Relaxed structures from a DFT study of a free-standing 1.32 nm diameter [010] nanowire of TiSi2 (Fddd); with a the shortest axis and c the longest, 81 atoms per repeat

They can include metastable forms, forms that only their symmetry keeps from distorting, and reference structures, such as a clean host or a free molecule. Many lattices were held, and may come from another functional.

A wire (54 Si and 27 Ti atoms), relaxed in PBEsol:
81
Lattice="8.2338 0 0 0 23.3 0 0 -11.65 20.1784" pbc="T F F"
Si 1.454 2.621 4.809
Si 2.673 9.033 4.815
Si 5.337 4.576 5.138
Si 2.708 4.711 5.065
Ti 8.155 4.663 5.12
Si 1.418 6.944 5.065
Ti 4.205 6.99 5.123
Si 7.023 7.076 5.138
Ti 3.985 2.329 5.231
Si 6.751 2.48 5.203
Si 5.609 9.173 5.21
Ti 0.141 9.324 5.236
Si 0.492 1.311 6.978
Si 3.633 10.34 6.988
Ti 2.079 3.435 7.216
Si 0.743 5.844 7.215
Si 3.385 5.806 7.215
Ti 2.049 8.214 7.22
Si 3.507 1.062 7.267
Si 4.852 3.493 7.255
Si 7.506 3.498 7.287
Ti 6.18 5.825 7.257
Si 4.854 8.152 7.292
Si 7.509 8.155 7.256
Si 0.622 10.585 7.275
Ti 6.141 1.131 7.35
Ti 6.22 10.519 7.358
Si 1.67 0.269 8.904
Si 2.46 11.38 8.914
Si 1.338 4.637 9.316
Si 2.79 7.009 9.318
Ti 4.113 -0.01 9.402
Ti 8.231 2.21 9.398
Si 2.835 2.385 9.395
Si 5.387 2.386 9.37
Ti 4.113 4.678 9.398
Si 6.896 4.656 9.413
Ti 0.015 6.97 9.4
Si 5.466 6.99 9.414
Si 1.296 9.263 9.399
Si 6.979 9.26 9.372
Ti 4.131 9.436 9.405
Ti 0.018 11.657 9.411
Si 6.539 0.321 9.931
Si 5.828 11.318 9.949
Ti 2.133 1.078 11.386
Si 0.776 3.488 11.433
Ti 2.062 5.822 11.435
Si 3.35 8.155 11.435
Ti 1.993 10.565 11.393
Ti 6.214 3.421 11.537
Si 3.431 3.473 11.512
Si 4.851 5.838 11.514
Si 7.511 5.806 11.515
Si 0.697 8.173 11.515
Ti 6.147 8.225 11.537
Si 4.717 1.05 11.573
Si 7.648 10.602 11.584
Si 7.828 1.305 11.865
Si 4.527 10.341 11.876
Si 1.541 2.301 13.531
Si 2.585 9.336 13.538
Ti 4.114 2.32 13.639
Ti 0.045 4.56 13.595
Si 2.818 4.669 13.579
Si 5.462 4.659 13.627
Si 1.306 6.969 13.583
Si 6.897 6.988 13.626
Ti 4.084 7.081 13.594
Ti 0.019 9.326 13.64
Si 6.687 2.416 13.864
Si 5.68 9.239 13.853
Ti 1.986 3.516 15.638
Ti 2.122 8.124 15.648
Si 4.765 3.662 15.73
Si 0.744 5.848 15.718
Si 3.356 5.801 15.71
Ti 6.167 5.835 15.747
Si 7.574 8.002 15.727
Si 7.663 3.667 15.94
Si 4.689 8.06 15.895

A wire (54 Si and 27 Ti atoms), relaxed in PBEsol:
81
Lattice="8.2338 0 0 0 23.3 0 0 -11.65 20.1784" pbc="T F F"
Si 1.451 2.619 4.812
Si 2.666 9.031 4.812
Si 5.335 4.578 5.137
Si 2.704 4.709 5.065
Ti 8.151 4.661 5.12
Si 1.413 6.941 5.065
Ti 4.2 6.989 5.12
Si 7.016 7.072 5.137
Ti 3.983 2.328 5.233
Si 6.749 2.479 5.206
Si 5.602 9.171 5.205
Ti 0.134 9.322 5.233
Si 0.488 1.314 6.981
Si 3.629 10.336 6.981
Ti 2.075 3.437 7.218
Si 0.738 5.843 7.215
Si 3.379 5.807 7.215
Ti 2.042 8.213 7.218
Si 3.503 1.066 7.27
Si 4.849 3.495 7.255
Si 7.501 3.499 7.289
Ti 6.175 5.825 7.259
Si 4.85 8.151 7.29
Si 7.502 8.155 7.255
Si 0.613 10.584 7.269
Ti 6.137 1.133 7.354
Ti 6.214 10.517 7.354
Si 1.665 0.272 8.906
Si 2.452 11.378 8.906
Si 1.333 4.639 9.317
Si 2.784 7.011 9.317
Ti 4.106 -0.008 9.405
Ti 8.226 2.213 9.401
Si 2.828 2.387 9.397
Si 5.378 2.39 9.371
Ti 4.107 4.68 9.398
Si 6.891 4.657 9.414
Ti 0.01 6.97 9.398
Si 5.459 6.993 9.414
Si 1.289 9.263 9.397
Si 6.972 9.26 9.37
Ti 4.125 9.437 9.401
Ti 0.011 11.658 9.405
Si 6.53 0.331 9.942
Si 5.821 11.319 9.942
Ti 2.129 1.082 11.388
Si 0.772 3.493 11.433
Ti 2.058 5.825 11.435
Si 3.345 8.157 11.433
Ti 1.988 10.568 11.388
Ti 6.209 3.423 11.538
Si 3.426 3.475 11.514
Si 4.845 5.841 11.515
Si 7.505 5.809 11.515
Si 0.691 8.175 11.514
Ti 6.142 8.227 11.538
Si 4.709 1.048 11.579
Si 7.642 10.602 11.579
Si 7.827 1.31 11.871
Si 4.524 10.34 11.871
Si 1.539 2.308 13.534
Si 2.578 9.342 13.534
Ti 4.108 2.322 13.64
Ti 0.041 4.564 13.595
Si 2.816 4.676 13.581
Si 5.458 4.661 13.627
Si 1.301 6.975 13.581
Si 6.893 6.989 13.627
Ti 4.076 7.086 13.595
Ti 0.009 9.328 13.64
Si 6.681 2.417 13.861
Si 5.67 9.233 13.861
Ti 1.992 3.52 15.643
Ti 2.125 8.13 15.643
Si 4.772 3.655 15.729
Si 0.752 5.849 15.715
Si 3.365 5.802 15.715
Ti 6.175 5.825 15.748
Si 7.579 7.995 15.729
Si 7.667 3.637 15.923
Si 4.684 8.013 15.923

A wire (54 Si and 27 Ti atoms), relaxed in r2SCAN:
81
Lattice="8.2338 0 0 0 23.3 0 0 -11.65 20.1784" pbc="T F F"
Si 1.492 2.723 4.664
Si 2.625 8.927 4.664
Si 2.719 4.731 5.025
Si 1.398 6.918 5.025
Si 5.292 4.535 5.103
Ti 8.134 4.656 5.098
Ti 4.217 6.993 5.098
Si 7.059 7.115 5.103
Ti 3.952 2.293 5.225
Si 6.705 2.473 5.187
Si 5.646 9.177 5.187
Ti 0.165 9.356 5.225
Si 0.484 1.249 7.017
Si 3.632 10.401 7.017
Ti 2.069 3.411 7.178
Si 4.85 3.486 7.236
Si 0.753 5.844 7.197
Si 3.364 5.805 7.197
Ti 6.175 5.825 7.219
Ti 2.048 8.239 7.178
Si 7.501 8.164 7.236
Si 3.496 1.036 7.284
Ti 6.145 1.102 7.347
Si 7.508 3.456 7.263
Si 4.842 8.194 7.263
Ti 6.205 10.548 7.347
Si 0.621 10.614 7.284
Si 1.66 0.243 8.92
Si 2.457 11.407 8.92
Si 5.357 2.385 9.344
Si 1.323 4.625 9.299
Si 2.794 7.025 9.299
Si 6.993 9.265 9.344
Ti 4.096 -0.034 9.424
Ti 8.22 2.204 9.416
Si 2.832 2.368 9.385
Ti 4.109 4.672 9.389
Si 6.908 4.653 9.396
Ti 0.008 6.977 9.389
Si 5.443 6.997 9.396
Si 1.285 9.282 9.385
Ti 4.13 9.446 9.416
Ti 0.021 11.684 9.424
Si 6.49 0.37 10.031
Si 5.861 11.28 10.032
Ti 2.117 1.063 11.387
Si 0.779 3.493 11.434
Ti 2.058 5.825 11.428
Si 3.338 8.157 11.434
Ti 2 10.587 11.387
Ti 6.212 3.409 11.534
Si 3.418 3.456 11.51
Si 4.862 5.84 11.516
Si 7.489 5.81 11.516
Si 0.699 8.194 11.51
Ti 6.139 8.241 11.534
Si 4.675 0.974 11.638
Si 7.675 10.676 11.638
Si 7.842 1.322 11.921
Si 4.508 10.328 11.921
Si 1.563 2.296 13.532
Si 2.554 9.354 13.532
Ti 0.05 4.559 13.608
Si 5.457 4.649 13.643
Si 2.833 4.671 13.578
Si 1.284 6.979 13.578
Si 6.894 7.001 13.643
Ti 4.067 7.091 13.608
Ti 4.121 2.307 13.657
Ti 8.23 9.343 13.657
Si 6.681 2.405 13.882
Si 5.67 9.246 13.882
Ti 1.987 3.509 15.648
Ti 2.131 8.142 15.649
Si 3.363 5.787 15.731
Si 0.755 5.863 15.731
Si 4.751 3.663 15.754
Ti 6.175 5.825 15.779
Si 7.6 7.988 15.754
Si 7.697 3.71 15.999
Si 4.654 7.94 15.999
